Relaxed surfaces of C3Be2W2 (P63/mmc)

Miller indices refer to the conventional cell with roughly a = 3.0 Å, c = 32.4 Å. A slab's termination, or an adsorbate's site, needn't be the most stable one. Unless it was free, the lattice is the bulk crystal's, which may come from another functional.

A (0001) slab (8 Be, 12 C and 8 W atoms), relaxed in r2SCAN with the first 19 atoms held:
28
Lattice="2.9551 0 0 -1.4775 2.5592 0 0 0 45.8439" pbc="T T F"
W 0 1.706 11.872
C 1.478 0.853 13.277
W 0 1.706 14.681
C 1.478 0.853 16.094
W 0 1.706 17.508
C 1.478 0.853 18.912
W 0 1.706 20.316
C 1.478 0.853 21.717
Be 0 0 22.272
Be 1.478 0.853 23.572
C 0 0 24.195
Be 0 1.706 24.819
Be 0 0 26.119
C 0 1.706 26.674
W 1.478 0.853 28.075
C 0 1.706 29.479
W 1.478 0.853 30.883
C 0 1.706 32.296
W 1.478 0.853 33.71
Be 0 1.706 7.464
C 0 0 7.964
Be 1.478 0.853 8.591
Be 0 0 9.916
C 1.478 0.853 10.468
C 0 1.706 35.106
W 1.478 0.853 36.518
C 0 1.706 37.936
Be 0 0 38.393
